Relaxed crystal structures

RbCo2O6 (Fd-3m), relaxed in r2SCAN:
{"group": "Fd-3m", "origin": 2, "cell": {"a": 9.521}, "sites": [["Rb", "8b", 0.375, 0.375, 0.375], ["Co", "16c", 0, 0, 0], ["O", "48f", 0.3217, 0.125, 0.125]]}

KCoO3 (P63/mmc), relaxed in r2SCAN:
{"group": "P6_3/mmc", "cell": {"a": 5.757, "c": 4.678}, "sites": [["K", "2d", "1/3", "2/3", 0.75], ["Co", "2a", 0, 0, 0], ["O", "6h", 0.1413, 0.2826, 0.25]]}

RbCoO3 (P63/mmc), relaxed in r2SCAN:
{"group": "P6_3/mmc", "cell": {"a": 6.011, "c": 4.693}, "sites": [["Rb", "2d", "1/3", "2/3", 0.75], ["Co", "2a", 0, 0, 0], ["O", "6h", 0.1353, 0.2706, 0.25]]}

CsCoO3 (P63/mmc), relaxed in r2SCAN:
{"group": "P6_3/mmc", "cell": {"a": 6.333, "c": 4.712}, "sites": [["Cs", "2d", "1/3", "2/3", 0.75], ["Co", "2a", 0, 0, 0], ["O", "6h", 0.1282, 0.2564, 0.25]]}

CaCoO3 (Pnma), relaxed in r2SCAN:
{"group": "Pnma", "cell": {"a": 5.273, "b": 7.333, "c": 5.177}, "sites": [["Ca", "4c", 0.0463, 0.25, 0.9912], ["Co", "4b", 0, 0, 0.5], ["O", "4c", 0.4834, 0.25, 0.0743], ["O", "8d", 0.2952, 0.0383, 0.7082]]}

Cs3Co4O12 (P-6m2), relaxed in r2SCAN:
{"group": "P-6m2", "cell": {"a": 6.368, "c": 9.438}, "sites": [["Cs", "1c", "1/3", "2/3", 0], ["Cs", "2i", "2/3", "1/3", 0.2625], ["Co", "2g", 0, 0, 0.1226], ["Co", "2g", 0, 0, 0.3705], ["O", "3j", 0.8716, 0.1284, 0], ["O", "3k", 0.8754, 0.1246, 0.5], ["O", "6n", 0.1267, 0.8733, 0.2492]]}

SrCo2O6 (P-31m), relaxed in r2SCAN:
{"group": "P-31m", "cell": {"a": 4.84, "c": 5.396}, "sites": [["Sr", "1a", 0, 0, 0], ["Co", "2d", "1/3", "2/3", 0.5], ["O", "6k", 0.3857, 0, 0.3096]]}

CaCo2O6 (P-31m), relaxed in r2SCAN:
{"group": "P-31m", "cell": {"a": 4.807, "c": 5.03}, "sites": [["Ca", "1a", 0, 0, 0], ["Co", "2d", "1/3", "2/3", 0.5], ["O", "6k", 0.3765, 0, 0.2982]]}
